Relaxed structures from a DFT study of SiH3SiHSiH3 adsorbed on Si-terminated TiSi(210) (axes b < c < a)

They can include metastable forms and reference structures, such as a clean host or a free molecule. Learned potentials proposed many of the starting structures, and made any amorphous part.

A slab (H7Si35Ti32), relaxed in rev-vdW-DF2 with the first 36 atoms held:
74
Lattice="10.9641 0 0 -4.5495 8.8918 0 0 0 25" pbc="T T F"
Si -0.157 1.901 6
Si 4.657 3.206 6
Si -2.432 6.347 6
Si 2.382 7.652 6
Ti 2.087 3.151 6.142
Ti 6.984 4.295 6.142
Ti -0.188 7.597 6.142
Ti 4.709 8.741 6.142
Ti 1.447 0.019 6.636
Ti 6.344 1.162 6.636
Ti -0.828 4.465 6.636
Ti 4.069 5.608 6.636
Si 3.774 1.107 6.778
Si 8.588 2.413 6.778
Si 1.499 5.553 6.778
Si 6.313 6.859 6.778
Si 8.401 0.67 8.426
Si 2.251 1.975 8.426
Si 6.126 5.116 8.426
Si -0.024 6.421 8.426
Ti -0.319 1.92 8.568
Ti 4.578 3.064 8.568
Ti -2.594 6.366 8.568
Ti 2.303 7.51 8.568
Ti 7.73 3.234 9.062
Ti 1.663 4.377 9.062
Ti 5.455 7.68 9.062
Ti -0.612 8.823 9.062
Si 6.182 1.181 9.204
Si -0.907 4.322 9.204
Si 3.907 5.627 9.204
Si -3.182 8.768 9.204
Si -0.155 0.744 10.852
Si 3.72 3.885 10.852
Si -2.43 5.19 10.852
Si 1.445 8.331 10.852
Ti 8.227 0.679 11.04
Ti 5.962 5.126 11.032
Ti -0.084 6.262 11.025
Ti 2.159 1.834 11.056
Ti 5.332 2.009 11.504
Ti -0.738 3.142 11.514
Ti 3.054 6.442 11.496
Ti -3.014 7.598 11.488
Si 7.635 3.123 11.635
Si 5.363 7.564 11.608
Si -0.752 8.837 11.632
Si 1.519 4.355 11.685
Ti -0.194 0.616 13.347
Si -1.009 7.113 13.305
Ti 3.608 3.908 13.357
Ti -2.479 5.045 13.354
Ti 1.354 8.38 13.381
Si 6.202 3.91 13.52
Si 3.953 8.324 13.474
Si 1.335 2.715 13.575
Ti 7.874 1.862 13.829
Ti 5.6 6.325 13.754
Ti 2.947 0.764 13.895
Ti 0.652 5.324 13.932
Si 5.185 1.886 14.132
Si -3.223 7.57 14.148
Si -0.915 3.166 14.201
Si 3.025 6.242 14.153
Si 0.175 7.665 15.416
H 7.938 1.523 15.677
Si 6.821 0.352 15.803
H 2.429 1.07 15.777
H 0.16 6.109 15.797
H 3.144 8.278 16.562
Si -1.452 8.851 16.652
H 5.972 1.049 16.831
H -2.563 8.04 17.226
H 3.73 0.773 17.732

A slab (H7Si35Ti32), relaxed in rev-vdW-DF2 with the first 36 atoms held:
74
Lattice="10.9641 0 0 -4.5495 8.8918 0 0 0 25" pbc="T T F"
Si -0.157 1.901 6
Si 4.657 3.206 6
Si -2.432 6.347 6
Si 2.382 7.652 6
Ti 2.087 3.151 6.142
Ti 6.984 4.295 6.142
Ti -0.188 7.597 6.142
Ti 4.709 8.741 6.142
Ti 1.447 0.019 6.636
Ti 6.344 1.162 6.636
Ti -0.828 4.465 6.636
Ti 4.069 5.608 6.636
Si 3.774 1.107 6.778
Si 8.588 2.413 6.778
Si 1.499 5.553 6.778
Si 6.313 6.859 6.778
Si 8.401 0.67 8.426
Si 2.251 1.975 8.426
Si 6.126 5.116 8.426
Si -0.024 6.421 8.426
Ti -0.319 1.92 8.568
Ti 4.578 3.064 8.568
Ti -2.594 6.366 8.568
Ti 2.303 7.51 8.568
Ti 7.73 3.234 9.062
Ti 1.663 4.377 9.062
Ti 5.455 7.68 9.062
Ti -0.612 8.823 9.062
Si 6.182 1.181 9.204
Si -0.907 4.322 9.204
Si 3.907 5.627 9.204
Si -3.182 8.768 9.204
Si -0.155 0.744 10.852
Si 3.72 3.885 10.852
Si -2.43 5.19 10.852
Si 1.445 8.331 10.852
Ti 8.236 0.701 11.038
Ti 2.164 1.819 11.041
Ti 5.956 5.138 11.044
Ti -0.103 6.272 11.038
Ti 5.325 1.999 11.507
Ti -0.748 3.145 11.494
Ti 3.044 6.438 11.501
Ti -3.015 7.59 11.497
Si 7.619 3.132 11.635
Si 1.519 4.35 11.616
Si 5.349 7.579 11.621
Si -0.756 8.803 11.638
Ti -2.47 5.055 13.34
Ti -0.244 0.639 13.432
Ti 3.6 3.919 13.355
Ti 1.331 8.355 13.356
Si 1.316 2.743 13.479
Si 6.194 3.906 13.53
Si -0.918 7.158 13.501
Si 3.89 8.338 13.46
Ti 2.942 0.829 13.845
Ti 7.927 1.895 13.829
Ti 0.691 5.276 13.773
Ti 5.556 6.318 13.763
Si -0.903 3.273 14.133
Si -3.191 7.484 14.098
Si 5.253 1.829 14.182
Si 2.972 6.286 14.201
Si 1.062 0.299 15.65
H 2.462 1.078 15.732
H 7.99 1.629 15.694
Si 9.521 1.085 15.824
H 4.634 8.743 16.627
H -0.964 2.081 16.848
H 6.567 6.888 17.62
Si -3.464 8.049 17.707
H -2.072 7.558 17.941
H 0.677 0.042 18.839

A slab (H7Si35Ti32), relaxed in rev-vdW-DF2 with the first 36 atoms held:
74
Lattice="10.9641 0 0 -4.5495 8.8918 0 0 0 25" pbc="T T F"
Si -0.157 1.901 6
Si 4.657 3.206 6
Si -2.432 6.347 6
Si 2.382 7.652 6
Ti 2.087 3.151 6.142
Ti 6.984 4.295 6.142
Ti -0.188 7.597 6.142
Ti 4.709 8.741 6.142
Ti 1.447 0.019 6.636
Ti 6.344 1.162 6.636
Ti -0.828 4.465 6.636
Ti 4.069 5.608 6.636
Si 3.774 1.107 6.778
Si 8.588 2.413 6.778
Si 1.499 5.553 6.778
Si 6.313 6.859 6.778
Si 8.401 0.67 8.426
Si 2.251 1.975 8.426
Si 6.126 5.116 8.426
Si -0.024 6.421 8.426
Ti -0.319 1.92 8.568
Ti 4.578 3.064 8.568
Ti -2.594 6.366 8.568
Ti 2.303 7.51 8.568
Ti 7.73 3.234 9.062
Ti 1.663 4.377 9.062
Ti 5.455 7.68 9.062
Ti -0.612 8.823 9.062
Si 6.182 1.181 9.204
Si -0.907 4.322 9.204
Si 3.907 5.627 9.204
Si -3.182 8.768 9.204
Si -0.155 0.744 10.852
Si 3.72 3.885 10.852
Si -2.43 5.19 10.852
Si 1.445 8.331 10.852
Ti 8.236 0.693 11.037
Ti 2.179 1.826 11.043
Ti 5.949 5.136 11.043
Ti -0.104 6.27 11.044
Ti 5.319 1.998 11.502
Ti -0.752 3.148 11.505
Ti 3.051 6.454 11.454
Ti -3.016 7.588 11.507
Si 7.623 3.135 11.62
Si 1.515 4.352 11.641
Si -0.758 8.784 11.634
Si 5.362 7.571 11.651
Ti 1.312 8.38 13.338
Ti -0.198 0.638 13.359
Ti 3.588 3.858 13.402
Ti -2.475 5.077 13.36
Si 1.285 2.719 13.472
Si 6.199 3.92 13.497
Si -0.955 7.172 13.534
Si 3.932 8.421 13.506
Ti 2.973 0.865 13.825
Ti 7.893 1.928 13.776
Ti 0.648 5.258 13.855
Ti 5.574 6.346 13.876
Si 2.893 6.364 13.969
Si 5.332 1.807 14.134
Si -0.92 3.176 14.209
Si -3.199 7.626 14.186
Si 3.887 5.102 15.643
H 2.842 1.005 15.689
Si 3.229 2.593 15.822
H 5.253 5.843 15.932
H 0.799 5.343 15.966
H 1.997 2.981 16.603
Si 1.985 5.86 16.815
H 4.31 2.441 16.862
H 1.835 7.339 16.956
H 1.719 5.224 18.145

A slab (H7Si35Ti32), relaxed in rev-vdW-DF2 with the first 36 atoms held:
74
Lattice="10.9641 0 0 -4.5495 8.8918 0 0 0 25" pbc="T T F"
Si -0.157 1.901 6
Si 4.657 3.206 6
Si -2.432 6.347 6
Si 2.382 7.652 6
Ti 2.087 3.151 6.142
Ti 6.984 4.295 6.142
Ti -0.188 7.597 6.142
Ti 4.709 8.741 6.142
Ti 1.447 0.019 6.636
Ti 6.344 1.162 6.636
Ti -0.828 4.465 6.636
Ti 4.069 5.608 6.636
Si 3.774 1.107 6.778
Si 8.588 2.413 6.778
Si 1.499 5.553 6.778
Si 6.313 6.859 6.778
Si 8.401 0.67 8.426
Si 2.251 1.975 8.426
Si 6.126 5.116 8.426
Si -0.024 6.421 8.426
Ti -0.319 1.92 8.568
Ti 4.578 3.064 8.568
Ti -2.594 6.366 8.568
Ti 2.303 7.51 8.568
Ti 7.73 3.234 9.062
Ti 1.663 4.377 9.062
Ti 5.455 7.68 9.062
Ti -0.612 8.823 9.062
Si 6.182 1.181 9.204
Si -0.907 4.322 9.204
Si 3.907 5.627 9.204
Si -3.182 8.768 9.204
Si -0.155 0.744 10.852
Si 3.72 3.885 10.852
Si -2.43 5.19 10.852
Si 1.445 8.331 10.852
Ti 8.234 0.709 11.035
Ti 2.157 1.827 11.036
Ti 5.958 5.124 11.034
Ti -0.108 6.278 11.033
Ti 5.326 2.008 11.511
Ti -0.747 3.146 11.502
Ti 3.051 6.442 11.499
Ti -3 7.585 11.484
Si 1.512 4.361 11.61
Si 5.378 7.559 11.635
Si -0.757 8.807 11.633
Si 7.623 3.132 11.672
Ti -0.159 0.614 13.383
Ti 3.584 3.942 13.352
Ti -2.47 5.071 13.356
Ti 1.293 8.377 13.356
Si 3.827 8.368 13.352
Si 1.307 2.764 13.473
Si 6.175 3.949 13.55
Si -0.941 7.171 13.505
Ti 2.899 0.823 13.842
Ti 0.65 5.262 13.765
Ti 7.867 1.889 13.892
Ti 5.547 6.412 13.892
Si -3.171 7.517 14.103
Si 5.2 1.862 14.158
Si -0.93 3.213 14.164
Si 2.912 6.299 14.178
Si 5.14 8.665 15.406
H 2.659 1.072 15.692
Si 1.061 0.799 15.809
H 7.416 1.965 15.814
H 5.342 7.111 15.764
H 0.746 2.031 16.616
Si 8.093 0.868 16.69
H -3.427 8.559 16.814
H 6.957 0.064 17.223
H 8.727 1.676 17.775

A slab (H7Si35Ti32), relaxed in rev-vdW-DF2 with the first 36 atoms held:
74
Lattice="10.9641 0 0 -4.5495 8.8918 0 0 0 25" pbc="T T F"
Si -0.157 1.901 6
Si 4.657 3.206 6
Si -2.432 6.347 6
Si 2.382 7.652 6
Ti 2.087 3.151 6.142
Ti 6.984 4.295 6.142
Ti -0.188 7.597 6.142
Ti 4.709 8.741 6.142
Ti 1.447 0.019 6.636
Ti 6.344 1.162 6.636
Ti -0.828 4.465 6.636
Ti 4.069 5.608 6.636
Si 3.774 1.107 6.778
Si 8.588 2.413 6.778
Si 1.499 5.553 6.778
Si 6.313 6.859 6.778
Si 8.401 0.67 8.426
Si 2.251 1.975 8.426
Si 6.126 5.116 8.426
Si -0.024 6.421 8.426
Ti -0.319 1.92 8.568
Ti 4.578 3.064 8.568
Ti -2.594 6.366 8.568
Ti 2.303 7.51 8.568
Ti 7.73 3.234 9.062
Ti 1.663 4.377 9.062
Ti 5.455 7.68 9.062
Ti -0.612 8.823 9.062
Si 6.182 1.181 9.204
Si -0.907 4.322 9.204
Si 3.907 5.627 9.204
Si -3.182 8.768 9.204
Si -0.155 0.744 10.852
Si 3.72 3.885 10.852
Si -2.43 5.19 10.852
Si 1.445 8.331 10.852
Ti 8.231 0.688 11.023
Ti 2.162 1.833 11.017
Ti 5.956 5.146 11.034
Ti -0.103 6.259 11.037
Ti 5.328 2.006 11.501
Ti -0.731 3.129 11.494
Ti 3.045 6.448 11.514
Ti -3.011 7.599 11.497
Si 7.635 3.124 11.64
Si 5.341 7.585 11.627
Si -0.756 8.839 11.607
Si 1.522 4.344 11.652
Ti -0.209 0.62 13.347
Si -0.96 7.156 13.326
Ti 3.601 3.922 13.362
Ti -2.497 5.015 13.447
Ti 1.308 8.358 13.351
Si 1.386 2.681 13.519
Si 6.14 3.925 13.463
Si 3.891 8.382 13.53
Ti 5.545 6.343 13.765
Ti 2.97 0.739 13.877
Ti 7.88 1.966 13.867
Ti 0.645 5.252 13.864
Si -0.835 3.089 14.113
Si -3.244 7.586 14.123
Si 5.233 1.848 14.166
Si 2.952 6.29 14.199
Si -1.328 6.021 15.476
H 7.602 2.319 15.712
H 3.154 0.642 15.813
Si 8.106 3.853 15.847
H 0.16 5.456 15.755
Si -1.486 8.143 16.534
H 6.893 4.35 16.588
H -1.794 3.64 16.898
H -2.711 8.268 17.379
H -0.272 8.315 17.4
